Relaxed structures from a DFT study of these cases:
- the reaction [C4H4N]* + MoCl5 → Cl* + [C4H4N]MoCl4 at a full inhibitor layer of pyrrole (bound by pyrrole + OH* → C4H4N* + H2O; 2.7 per nm²), less one molecule per cell, on amorphous Al2O3 with 7.2 OH per nm²
- MoCl5 adsorbed on a full inhibitor layer of pyrrole (bound by pyrrole + OH* → C4H4N* + H2O; 2.7 per nm²), less one molecule per cell, on amorphous Al2O3 with 7.2 OH per nm²
- the reaction O-H* + MoCl5 → O-MoCl4* + HCl at a full inhibitor layer of pyrrole (bound by pyrrole + OH* → C4H4N* + H2O; 2.7 per nm²), less one molecule per cell, on amorphous Al2O3 with 7.2 OH per nm²
- the reaction [C4H4N]* + MoCl5 → Cl* + [C4H4N]MoCl4 at a full inhibitor layer of pyrrole (bound by pyrrole + OH* → C4H4N* + H2O; 2.7 per nm²) on amorphous Al2O3 with 7.2 OH per nm²
- the reaction MoCl5 → MoCl4* + Cl* at a full inhibitor layer of pyrrole (bound by pyrrole + OH* → C4H4N* + H2O; 2.7 per nm²) on amorphous Al2O3 with 7.2 OH per nm²
- the reaction O-H* + MoCl5 → O-MoCl4* + HCl at a full inhibitor layer of pyrrole (bound by pyrrole + OH* → C4H4N* + H2O; 2.7 per nm²) on amorphous Al2O3 with 7.2 OH per nm²
- MoCl5 adsorbed on a full inhibitor layer of pyrrole (bound by pyrrole + OH* → C4H4N* + H2O; 2.7 per nm²) on amorphous Al2O3 with 7.2 OH per nm²

They can include metastable forms and reference structures, such as a clean host or a free molecule. Learned potentials proposed many of the starting structures, and made any amorphous part.

A slab (Al36C12Cl5H23MoN3O58, net moment 1 μB), relaxed in r2SCAN+rVV10 with the first 52 atoms held:
138
Lattice="10.3634 0 0 -0.0736 10.699 0 0 0 27.5" pbc="T T F"
H 0.559 4.656 6
H 9.607 0.713 6.199
H 5.632 10.403 6.731
O 0.467 5.129 6.829
O 9.748 10.666 6.761
H 9.216 6.821 7.071
O 5.081 10.394 7.52
H 5.85 3.325 7.611
H 1.074 0.032 7.696
O 8.667 6.339 7.703
O 9.895 2.857 7.856
O 7.309 9.059 7.923
O 7.394 1.112 8.008
O 5.21 2.731 8.013
O 2.407 3.369 8.13
Al 9.449 4.684 8.081
Al 1.776 5.05 8.104
O 2.843 6.349 8.106
Al 8.641 10.293 8.097
O 1.708 0.529 8.281
Al 1.059 2.227 8.485
Al 5.694 1.061 8.626
O 7.882 4.029 8.639
O 9.609 8.793 8.656
Al 8.473 2.212 8.85
Al 5.698 9.097 8.78
Al 8.071 7.672 8.858
O 3.776 9.044 9.201
Al 3.864 3.176 9.336
O 0.419 4.942 9.326
O 9.387 0.712 9.424
Al 3.141 7.388 9.432
O 4.031 1.361 9.509
O 6.329 7.542 9.528
Al 2.936 10.63 9.5
O 5.972 10.427 9.972
Al 6.879 4.149 10.114
O 0.801 2.328 10.245
O 5.134 4.168 10.174
Al 10.305 8.272 10.16
O 1.593 7.613 10.329
O 9.011 7.104 10.36
O 7.605 2.534 10.503
O 2.728 4.054 10.619
Al 0.226 0.58 10.739
O 4.096 6.629 10.674
Al 0.954 4.024 10.781
O 1.936 10.629 10.955
O 7.274 5.504 11.122
Al 5.875 6.843 11.183
O 9.971 9.604 11.252
Al 4.009 4.947 11.604
Al 5.898 10.108 11.641
Al 8.888 5.921 11.699
O 10.062 4.54 11.949
Al 7.991 1.823 12.103
Al 2.001 7.278 12.088
O 9.72 1.311 12.191
O 6.378 8.454 12.204
O 4.387 10.542 12.485
O 6.878 0.538 12.61
O 2.484 5.643 12.584
O 5.23 5.976 12.615
O 0.311 7.472 12.689
Al 2.569 10.407 12.694
O 4.51 3.594 12.756
Al 10.109 9.181 12.925
O 7.601 3.172 13.121
O 2.715 8.571 13.074
O 2.332 1.536 13.193
Al 0.535 1.381 13.536
O 8.629 5.95 13.491
O 0.854 10.35 13.585
Al 3.549 2.588 13.795
Al 6.021 3.381 13.771
Al 9.654 4.308 13.826
Al 7.096 8.543 13.901
O 8.836 8.625 13.949
Al 5.358 0.247 14.012
Al 2.253 5.402 14.328
Al 5.131 6.174 14.316
O 0.012 2.774 14.366
Al 9.976 7.042 14.434
O 5.088 1.926 14.457
O 0.552 5.476 14.516
O 3.488 6.617 14.841
O 6.493 7.163 14.789
O 2.869 3.825 14.893
O 6.028 4.744 14.904
O 6.483 9.933 14.851
O 3.724 10.1 14.883
Al 2.842 8.362 14.958
Al 7.632 5.679 15.066
O 1.018 8.044 15.211
O 8.594 4.199 15.327
O 8.7 1.079 15.574
H 2.654 3.519 15.822
H 3.765 10.368 15.817
O 8.893 6.714 15.863
Al 9.247 2.674 15.967
H 0.764 8.23 16.136
Al 7.509 10.646 16.162
H 1.42 1.105 16.508
H 8.879 7.078 16.764
N 3.181 8.417 16.863
C 1.486 2.066 17.001
H 7.323 3.624 17.027
H -0.053 10.099 17.01
N 0.383 2.869 17.08
H 4.091 6.508 17.197
N 8.321 9.37 17.219
Cl 5.958 0.784 17.434
O 7.948 3.007 17.441
H 2.386 10.344 17.403
C 9.677 9.353 17.464
C 2.576 2.686 17.598
C 3.782 7.447 17.627
H 3.565 2.276 17.735
C 0.762 4.009 17.734
C 2.902 9.452 17.728
H 0.05 4.804 17.907
H 6.684 8.241 18.01
C 7.753 8.405 18.012
C 2.101 3.94 18.074
Cl 5.664 4.338 18.428
C 9.976 8.368 18.382
H 2.665 4.675 18.626
C 8.74 7.753 18.729
H 0.59 8.146 18.785
C 3.886 7.863 18.95
C 3.324 9.144 19.016
Mo 7.153 2.606 19.191
H 8.584 6.951 19.435
Cl 8.83 1.088 19.463
H 4.322 7.291 19.755
H 3.223 9.779 19.881
Cl 5.577 1.709 20.515
Cl 8.143 4.061 20.584

A slab (Al36C12H23N3O58), relaxed in r2SCAN+rVV10 with the first 52 atoms held:
132
Lattice="10.3634 0 0 -0.0736 10.699 0 0 0 27.5" pbc="T T F"
H 0.559 4.656 6
H 9.607 0.713 6.199
H 5.632 10.403 6.731
O 0.467 5.129 6.829
O 9.748 10.666 6.761
H 9.216 6.821 7.071
O 5.081 10.394 7.52
H 5.85 3.325 7.611
H 1.074 0.032 7.696
O 8.667 6.339 7.703
O 9.895 2.857 7.856
O 7.309 9.059 7.923
O 7.394 1.112 8.008
O 5.21 2.731 8.013
O 2.407 3.369 8.13
Al 9.449 4.684 8.081
Al 1.776 5.05 8.104
O 2.843 6.349 8.106
Al 8.641 10.293 8.097
O 1.708 0.529 8.281
Al 1.059 2.227 8.485
Al 5.694 1.061 8.626
O 7.882 4.029 8.639
O 9.609 8.793 8.656
Al 8.473 2.212 8.85
Al 5.698 9.097 8.78
Al 8.071 7.672 8.858
O 3.776 9.044 9.201
Al 3.864 3.176 9.336
O 0.419 4.942 9.326
O 9.387 0.712 9.424
Al 3.141 7.388 9.432
O 4.031 1.361 9.509
O 6.329 7.542 9.528
Al 2.936 10.63 9.5
O 5.972 10.427 9.972
Al 6.879 4.149 10.114
O 0.801 2.328 10.245
O 5.134 4.168 10.174
Al 10.305 8.272 10.16
O 1.593 7.613 10.329
O 9.011 7.104 10.36
O 7.605 2.534 10.503
O 2.728 4.054 10.619
Al 0.226 0.58 10.739
O 4.096 6.629 10.674
Al 0.954 4.024 10.781
O 1.936 10.629 10.955
O 7.274 5.504 11.122
Al 5.875 6.843 11.183
O 9.971 9.604 11.252
Al 4.009 4.947 11.604
Al 5.88 10.104 11.637
Al 8.889 5.931 11.699
O 10.064 4.559 11.943
Al 7.998 1.808 12.088
Al 2 7.281 12.086
O 9.718 1.293 12.218
O 6.38 8.453 12.215
O 4.383 10.548 12.489
O 6.872 0.532 12.594
O 2.49 5.656 12.574
O 5.241 5.971 12.616
O 0.296 7.452 12.676
Al 2.551 10.399 12.683
O 4.477 3.6 12.81
Al 10.104 9.148 12.902
O 2.757 8.54 13.072
O 7.57 3.107 13.151
O 2.311 1.434 13.318
O 8.635 5.953 13.497
O 0.897 10.24 13.533
Al 0.389 1.229 13.728
Al 3.508 2.548 13.815
Al 6 3.351 13.799
Al 9.731 4.367 13.81
Al 7.098 8.534 13.903
Al 5.39 0.241 14.011
O 8.844 8.635 13.98
O 0.219 2.896 14.322
Al 2.274 5.405 14.313
Al 5.154 6.168 14.317
O 5.066 1.908 14.497
O 0.574 5.531 14.518
Al 9.978 7.062 14.456
O 2.619 3.729 14.831
O 6.509 7.16 14.802
O 6.646 10.024 14.831
O 6.034 4.732 14.92
O 3.515 6.574 14.87
Al 2.871 8.341 14.944
O 3.946 9.954 14.908
O 9.492 0.85 15.035
H 1.685 3.364 14.952
Al 7.654 5.625 15.067
O 1.032 8.029 15.205
O 8.64 4.151 15.29
Al 8.097 0.048 15.725
Al 9.288 2.567 15.763
O 8.893 6.681 15.896
H 4.043 10.102 15.866
H 0.845 8.193 16.146
O 7.66 1.704 16.311
H 8.721 7.22 16.687
H 7.003 2.031 16.927
N 3.099 8.476 16.855
H 0.22 9.989 17.03
H 10.264 5.021 17.127
N 8.489 9.589 17.074
N 0.021 2.888 17.229
H 2.633 10.562 17.167
H 3.614 6.475 17.388
C 0.419 4.174 17.545
C 9.796 9.403 17.475
C 2.977 9.634 17.608
C 3.456 7.484 17.734
H 6.64 8.693 17.696
C 7.713 8.73 17.821
H 0.718 0.973 17.882
C 0.872 2.038 17.901
C 1.5 4.133 18.398
C 9.859 8.436 18.452
C 1.79 2.765 18.627
C 8.523 8.003 18.672
H 2 4.989 18.825
H 0.392 8.095 18.949
C 3.256 9.369 18.934
C 3.563 7.993 19.014
H 2.553 2.36 19.276
H 8.193 7.26 19.381
H 3.223 10.081 19.744
H 3.839 7.437 19.896

A slab (Al36C12Cl5H23MoN3O58, net moment 1 μB), relaxed in r2SCAN+rVV10 with the first 52 atoms held:
138
Lattice="10.3634 0 0 -0.0736 10.699 0 0 0 27.5" pbc="T T F"
H 0.559 4.656 6
H 9.607 0.713 6.199
H 5.632 10.403 6.731
O 0.467 5.129 6.829
O 9.748 10.666 6.761
H 9.216 6.821 7.071
O 5.081 10.394 7.52
H 5.85 3.325 7.611
H 1.074 0.032 7.696
O 8.667 6.339 7.703
O 9.895 2.857 7.856
O 7.309 9.059 7.923
O 7.394 1.112 8.008
O 5.21 2.731 8.013
O 2.407 3.369 8.13
Al 9.449 4.684 8.081
Al 1.776 5.05 8.104
O 2.843 6.349 8.106
Al 8.641 10.293 8.097
O 1.708 0.529 8.281
Al 1.059 2.227 8.485
Al 5.694 1.061 8.626
O 7.882 4.029 8.639
O 9.609 8.793 8.656
Al 8.473 2.212 8.85
Al 5.698 9.097 8.78
Al 8.071 7.672 8.858
O 3.776 9.044 9.201
Al 3.864 3.176 9.336
O 0.419 4.942 9.326
O 9.387 0.712 9.424
Al 3.141 7.388 9.432
O 4.031 1.361 9.509
O 6.329 7.542 9.528
Al 2.936 10.63 9.5
O 5.972 10.427 9.972
Al 6.879 4.149 10.114
O 0.801 2.328 10.245
O 5.134 4.168 10.174
Al 10.305 8.272 10.16
O 1.593 7.613 10.329
O 9.011 7.104 10.36
O 7.605 2.534 10.503
O 2.728 4.054 10.619
Al 0.226 0.58 10.739
O 4.096 6.629 10.674
Al 0.954 4.024 10.781
O 1.936 10.629 10.955
O 7.274 5.504 11.122
Al 5.875 6.843 11.183
O 9.971 9.604 11.252
Al 4.009 4.947 11.604
Al 5.918 10.112 11.644
Al 8.884 5.92 11.71
O 10.043 4.523 11.935
Al 8.012 1.831 12.099
Al 1.999 7.273 12.082
O 9.734 1.309 12.186
O 6.392 8.45 12.214
O 4.394 10.53 12.481
O 6.891 0.557 12.598
O 2.474 5.638 12.575
O 5.231 5.992 12.62
O 4.55 3.591 12.735
O 0.31 7.476 12.681
Al 2.572 10.399 12.684
Al 10.105 9.182 12.93
O 2.713 8.57 13.063
O 2.349 1.536 13.187
O 7.679 3.183 13.159
Al 0.558 1.394 13.52
O 8.618 5.948 13.497
O 0.854 10.353 13.592
Al 3.582 2.589 13.769
Al 6.061 3.386 13.768
Al 9.525 4.29 13.817
Al 7.103 8.491 13.907
Al 5.342 0.225 14.017
O 8.845 8.619 13.979
Al 2.228 5.394 14.318
Al 5.158 6.156 14.324
O 5.115 1.917 14.426
O 10.3 2.743 14.363
Al 9.943 6.984 14.381
O 0.521 5.432 14.506
O 3.497 6.593 14.825
O 6.502 9.915 14.824
O 2.863 3.811 14.853
O 6.008 4.716 14.912
O 6.501 7.156 14.881
Al 2.861 8.336 14.936
O 3.746 10.067 14.891
O 1.032 7.984 15.192
O 8.604 4.217 15.421
Al 7.553 5.641 15.457
O 8.637 1.085 15.712
H 2.684 3.529 15.794
H 3.81 10.315 15.832
O 8.967 6.778 15.942
Al 9.269 2.677 15.961
Al 7.403 0.036 16.191
H 0.966 7.875 16.151
H 8.672 7.579 16.384
H 1.362 1.044 16.608
N 3.116 8.374 16.85
C 1.479 2.033 17.029
N 0.416 2.89 17.054
H 10.109 9.892 17.052
H 4.22 6.575 17.19
Cl 5.693 0.717 17.314
H 2.142 10.222 17.354
N 8.104 9.553 17.483
C 2.604 2.65 17.555
O 8.072 2.914 17.62
C 0.858 4.069 17.591
C 3.801 7.467 17.622
H 3.574 2.204 17.707
H 0.19 4.912 17.683
Cl 6.825 5.628 17.736
C 2.684 9.362 17.714
C 9.389 9.445 17.729
C 2.197 3.965 17.919
H 6.641 8.217 18.267
H 2.805 4.726 18.383
C 7.398 8.938 18.603
C 3.804 7.868 18.944
C 9.666 8.716 18.927
C 3.088 9.085 19.004
Mo 7.486 3.55 19.072
H 6.83 9.723 19.123
H 0.293 8.504 19.302
C 8.462 8.391 19.458
Cl 5.292 3.467 19.65
H 4.255 7.331 19.766
H 2.903 9.7 19.872
Cl 8.856 4.9 20.283
Cl 7.984 1.732 20.401
H 8.276 7.841 20.368

A slab (Al36C12Cl4H22MoN3O58, net moment 1 μB), relaxed in r2SCAN+rVV10 with the first 52 atoms held:
136
Lattice="10.3634 0 0 -0.0736 10.699 0 0 0 27.5" pbc="T T F"
H 0.559 4.656 6
H 9.607 0.713 6.199
H 5.632 10.403 6.731
O 0.467 5.129 6.829
O 9.748 10.666 6.761
H 9.216 6.821 7.071
O 5.081 10.394 7.52
H 5.85 3.325 7.611
H 1.074 0.032 7.696
O 8.667 6.339 7.703
O 9.895 2.857 7.856
O 7.309 9.059 7.923
O 7.394 1.112 8.008
O 5.21 2.731 8.013
O 2.407 3.369 8.13
Al 9.449 4.684 8.081
Al 1.776 5.05 8.104
O 2.843 6.349 8.106
Al 8.641 10.293 8.097
O 1.708 0.529 8.281
Al 1.059 2.227 8.485
Al 5.694 1.061 8.626
O 7.882 4.029 8.639
O 9.609 8.793 8.656
Al 8.473 2.212 8.85
Al 5.698 9.097 8.78
Al 8.071 7.672 8.858
O 3.776 9.044 9.201
Al 3.864 3.176 9.336
O 0.419 4.942 9.326
O 9.387 0.712 9.424
Al 3.141 7.388 9.432
O 4.031 1.361 9.509
O 6.329 7.542 9.528
Al 2.936 10.63 9.5
O 5.972 10.427 9.972
Al 6.879 4.149 10.114
O 0.801 2.328 10.245
O 5.134 4.168 10.174
Al 10.305 8.272 10.16
O 1.593 7.613 10.329
O 9.011 7.104 10.36
O 7.605 2.534 10.503
O 2.728 4.054 10.619
Al 0.226 0.58 10.739
O 4.096 6.629 10.674
Al 0.954 4.024 10.781
O 1.936 10.629 10.955
O 7.274 5.504 11.122
Al 5.875 6.843 11.183
O 9.971 9.604 11.252
Al 4.009 4.947 11.604
Al 5.905 10.11 11.642
Al 8.885 5.926 11.703
O 10.057 4.542 11.946
Al 7.992 1.827 12.104
Al 1.994 7.275 12.087
O 9.72 1.312 12.186
O 6.381 8.455 12.208
O 4.391 10.54 12.479
O 6.883 0.539 12.614
O 2.475 5.639 12.575
O 5.229 5.979 12.615
O 0.302 7.471 12.691
Al 2.572 10.401 12.696
O 4.528 3.591 12.751
Al 10.106 9.183 12.927
O 7.614 3.178 13.129
O 2.71 8.567 13.07
O 2.339 1.541 13.175
Al 0.551 1.389 13.513
O 8.619 5.949 13.498
O 0.853 10.356 13.583
Al 3.558 2.588 13.781
Al 6.031 3.381 13.785
Al 9.634 4.311 13.817
Al 7.091 8.539 13.907
Al 5.342 0.244 14.016
O 8.832 8.634 13.957
O 0.001 2.77 14.346
Al 2.244 5.4 14.32
Al 5.128 6.174 14.316
Al 9.97 7.041 14.442
O 5.09 1.924 14.462
O 0.543 5.474 14.511
O 3.481 6.608 14.828
O 6.491 7.161 14.798
O 2.866 3.823 14.868
O 6.019 4.745 14.916
O 6.47 9.933 14.863
O 3.702 10.121 14.861
Al 2.841 8.353 14.956
Al 7.627 5.667 15.091
O 1.01 8.047 15.213
O 8.599 4.2 15.343
O 8.654 1.117 15.609
H 2.671 3.517 15.803
H 3.704 10.378 15.801
Al 9.279 2.693 15.936
O 8.889 6.717 15.875
H 0.782 8.231 16.145
Al 7.498 10.641 16.162
H 1.411 1.07 16.454
H 8.847 7.117 16.761
N 3.204 8.419 16.833
C 1.508 2.03 16.943
N 0.431 2.863 17.033
H -0.066 10.166 17.083
H 4.166 6.538 17.181
N 8.313 9.403 17.253
H 2.356 10.332 17.348
Cl 5.987 0.819 17.497
C 2.622 2.625 17.518
C 9.665 9.41 17.524
H 3.597 2.18 17.643
O 8.136 2.922 17.607
C 3.845 7.476 17.605
C 0.85 4.001 17.67
C 2.916 9.471 17.682
H 0.163 4.817 17.845
C 2.191 3.898 17.987
H 6.682 8.233 18.001
C 7.749 8.411 18.021
C 9.967 8.419 18.433
H 2.781 4.634 18.511
C 8.737 7.773 18.747
H 0.58 8.213 18.846
C 3.961 7.921 18.907
Mo 7.367 2.453 19.044
C 3.363 9.199 18.957
H 8.59 6.96 19.442
Cl 5.363 3.422 19.482
H 4.419 7.383 19.722
H 3.259 9.842 19.817
Cl 8.049 0.589 20.11
Cl 8.466 3.827 20.487

A slab (Al36C12Cl5H23MoN3O58, net moment 1 μB), relaxed in r2SCAN+rVV10 with the first 52 atoms held:
138
Lattice="10.3634 0 0 -0.0736 10.699 0 0 0 27.5" pbc="T T F"
H 0.559 4.656 6
H 9.607 0.713 6.199
H 5.632 10.403 6.731
O 0.467 5.129 6.829
O 9.748 10.666 6.761
H 9.216 6.821 7.071
O 5.081 10.394 7.52
H 5.85 3.325 7.611
H 1.074 0.032 7.696
O 8.667 6.339 7.703
O 9.895 2.857 7.856
O 7.309 9.059 7.923
O 7.394 1.112 8.008
O 5.21 2.731 8.013
O 2.407 3.369 8.13
Al 9.449 4.684 8.081
Al 1.776 5.05 8.104
O 2.843 6.349 8.106
Al 8.641 10.293 8.097
O 1.708 0.529 8.281
Al 1.059 2.227 8.485
Al 5.694 1.061 8.626
O 7.882 4.029 8.639
O 9.609 8.793 8.656
Al 8.473 2.212 8.85
Al 5.698 9.097 8.78
Al 8.071 7.672 8.858
O 3.776 9.044 9.201
Al 3.864 3.176 9.336
O 0.419 4.942 9.326
O 9.387 0.712 9.424
Al 3.141 7.388 9.432
O 4.031 1.361 9.509
O 6.329 7.542 9.528
Al 2.936 10.63 9.5
O 5.972 10.427 9.972
Al 6.879 4.149 10.114
O 0.801 2.328 10.245
O 5.134 4.168 10.174
Al 10.305 8.272 10.16
O 1.593 7.613 10.329
O 9.011 7.104 10.36
O 7.605 2.534 10.503
O 2.728 4.054 10.619
Al 0.226 0.58 10.739
O 4.096 6.629 10.674
Al 0.954 4.024 10.781
O 1.936 10.629 10.955
O 7.274 5.504 11.122
Al 5.875 6.843 11.183
O 9.971 9.604 11.252
Al 4.009 4.947 11.604
Al 5.86 10.122 11.642
Al 8.889 5.922 11.688
O 10.082 4.577 11.94
Al 7.982 1.818 12.098
Al 2.026 7.291 12.09
O 9.686 1.259 12.209
O 6.383 8.464 12.203
O 4.363 10.536 12.519
O 6.839 0.566 12.568
O 2.502 5.653 12.583
O 5.247 5.977 12.615
O 0.331 7.461 12.687
Al 2.527 10.422 12.696
O 4.475 3.602 12.798
Al 10.101 9.149 12.897
O 2.745 8.561 13.095
O 7.58 3.126 13.173
O 2.299 1.437 13.344
O 8.665 5.955 13.487
O 0.865 10.246 13.571
Al 0.267 1.196 13.763
Al 3.509 2.546 13.809
Al 5.997 3.352 13.806
Al 9.756 4.382 13.808
Al 7.131 8.565 13.872
Al 5.36 0.224 14.044
O 8.874 8.58 13.977
O 0.114 2.863 14.258
Al 2.308 5.402 14.318
Al 5.187 6.184 14.313
Al 10.013 7.062 14.429
O 5.067 1.906 14.476
O 0.611 5.533 14.551
O 6.549 7.185 14.8
O 6.688 10.039 14.765
O 2.867 3.819 14.919
O 6.07 4.753 14.916
O 3.548 6.599 14.856
Al 2.911 8.345 14.965
O 3.963 9.897 14.993
O 9.322 0.833 15.103
Al 7.686 5.649 15.056
O 8.72 4.249 15.343
O 1.068 8.034 15.251
Al 9.303 2.607 15.716
H 2.488 3.468 15.77
Al 7.774 0.263 15.948
O 8.919 6.757 15.935
H 4.253 10.068 15.923
H 1.001 7.917 16.209
H 1.607 1.221 16.285
H 8.539 7.57 16.278
O 7.696 2.005 16.384
C 1.493 2.087 16.928
N 3.117 8.288 16.939
N 0.281 2.727 17.047
H 0.157 10.315 17.036
H 7.094 2.308 17.068
H 3.86 6.3 17.224
Cl 5.689 0.214 17.31
N 8.486 9.746 17.269
C 9.828 9.655 17.532
H 2.519 10.266 17.515
C 2.449 2.703 17.725
C 3.604 7.239 17.688
C 2.881 9.299 17.833
H 3.47 2.373 17.862
C 0.473 3.751 17.928
H 6.769 8.813 18.134
C 7.848 8.856 18.108
H 10.024 4.419 18.172
C 1.788 3.773 18.371
C 10.074 8.646 18.478
C 8.796 8.123 18.84
H 0.684 8.364 18.859
C 3.669 7.587 19.037
H 2.204 4.453 19.098
C 3.211 8.902 19.135
Cl 8.212 1.599 19.496
H 8.589 7.335 19.545
H 4.017 6.954 19.838
Cl 0.776 0.657 19.939
Mo 9.057 10.191 19.88
H 3.135 9.517 20.017
Cl 7.055 9.831 21.017
Cl 9.987 9.004 21.635

A slab (Al36C8ClH19N2O58), relaxed in r2SCAN+rVV10 with the first 52 atoms held:
124
Lattice="10.3634 0 0 -0.0736 10.699 0 0 0 27.5" pbc="T T F"
H 0.559 4.656 6
H 9.607 0.713 6.199
H 5.632 10.403 6.731
O 0.467 5.129 6.829
O 9.748 10.666 6.761
H 9.216 6.821 7.071
O 5.081 10.394 7.52
H 5.85 3.325 7.611
H 1.074 0.032 7.696
O 8.667 6.339 7.703
O 9.895 2.857 7.856
O 7.309 9.059 7.923
O 7.394 1.112 8.008
O 5.21 2.731 8.013
O 2.407 3.369 8.13
Al 9.449 4.684 8.081
Al 1.776 5.05 8.104
O 2.843 6.349 8.106
Al 8.641 10.293 8.097
O 1.708 0.529 8.281
Al 1.059 2.227 8.485
Al 5.694 1.061 8.626
O 7.882 4.029 8.639
O 9.609 8.793 8.656
Al 8.473 2.212 8.85
Al 5.698 9.097 8.78
Al 8.071 7.672 8.858
O 3.776 9.044 9.201
Al 3.864 3.176 9.336
O 0.419 4.942 9.326
O 9.387 0.712 9.424
Al 3.141 7.388 9.432
O 4.031 1.361 9.509
O 6.329 7.542 9.528
Al 2.936 10.63 9.5
O 5.972 10.427 9.972
Al 6.879 4.149 10.114
O 0.801 2.328 10.245
O 5.134 4.168 10.174
Al 10.305 8.272 10.16
O 1.593 7.613 10.329
O 9.011 7.104 10.36
O 7.605 2.534 10.503
O 2.728 4.054 10.619
Al 0.226 0.58 10.739
O 4.096 6.629 10.674
Al 0.954 4.024 10.781
O 1.936 10.629 10.955
O 7.274 5.504 11.122
Al 5.875 6.843 11.183
O 9.971 9.604 11.252
Al 4.009 4.947 11.604
Al 5.877 10.116 11.639
Al 8.886 5.932 11.695
O 10.08 4.593 11.94
Al 8 1.817 12.096
Al 2.01 7.288 12.092
O 9.713 1.285 12.195
O 6.38 8.46 12.208
O 4.385 10.56 12.5
O 6.87 0.538 12.597
O 2.487 5.649 12.581
O 5.248 5.967 12.614
O 0.317 7.479 12.702
Al 2.555 10.419 12.684
O 4.453 3.604 12.829
Al 10.11 9.173 12.906
O 2.771 8.554 13.07
O 7.556 3.108 13.167
O 2.312 1.469 13.325
O 8.658 5.974 13.499
O 0.91 10.264 13.52
Al 0.397 1.256 13.701
Al 5.987 3.365 13.811
Al 9.764 4.415 13.813
Al 3.501 2.564 13.873
Al 7.104 8.549 13.886
Al 5.394 0.257 14.017
O 8.852 8.652 13.992
O 0.145 2.907 14.238
Al 2.296 5.407 14.321
Al 5.168 6.175 14.316
O 5.07 1.916 14.519
Al 10.003 7.094 14.466
O 0.603 5.566 14.558
O 3.531 6.601 14.844
O 6.528 7.175 14.795
O 6.651 10.028 14.826
O 6.057 4.751 14.928
Al 2.899 8.352 14.938
O 3.939 9.978 14.927
O 9.459 0.84 14.964
O 2.851 3.832 14.97
Al 7.673 5.656 15.074
O 1.042 8.095 15.229
O 8.674 4.208 15.322
Al 8.101 0.057 15.711
Al 9.277 2.571 15.652
H 2.482 3.633 15.873
O 8.907 6.741 15.935
H 4.028 10.125 15.885
H 0.924 8.225 16.181
O 7.67 1.72 16.278
H 8.617 7.521 16.435
N 3.155 8.393 16.845
H 7.061 2.027 16.951
N 0.127 2.713 17.072
H 0.767 0.687 17.199
H 0.197 4.837 17.242
H 2.48 10.391 17.219
C 1.039 1.721 17.346
H 3.887 6.439 17.296
C 0.723 3.906 17.391
Cl 8.503 9.497 17.376
C 2.892 9.489 17.646
C 3.605 7.404 17.686
C 2.207 2.271 17.836
C 2.006 3.681 17.862
H 3.075 1.733 18.186
H 2.678 4.431 18.253
C 3.628 7.86 18.989
C 3.171 9.195 18.965
H 3.043 9.859 19.806
H 3.942 7.296 19.854

A molecule (C4Cl4H4MoN, net moment 1 μB), relaxed in r2SCAN+rVV10:
14
C4Cl4H4MoN
C 1.046 -1.083 0.011
C -0.308 -1.468 0.086
C -0.987 -0.723 -0.903
N -0.114 0.107 -1.576
C 1.127 -0.121 -1.018
H 1.843 -1.402 0.661
H -0.748 -2.14 0.804
H -2.038 -0.724 -1.141
H 1.991 0.425 -1.359
Mo -0.247 0.941 0.469
Cl 0.792 2.873 -0.287
Cl -1.571 0.213 2.262
Cl 1.401 1.049 2.131
Cl -2.187 2.052 -0.14
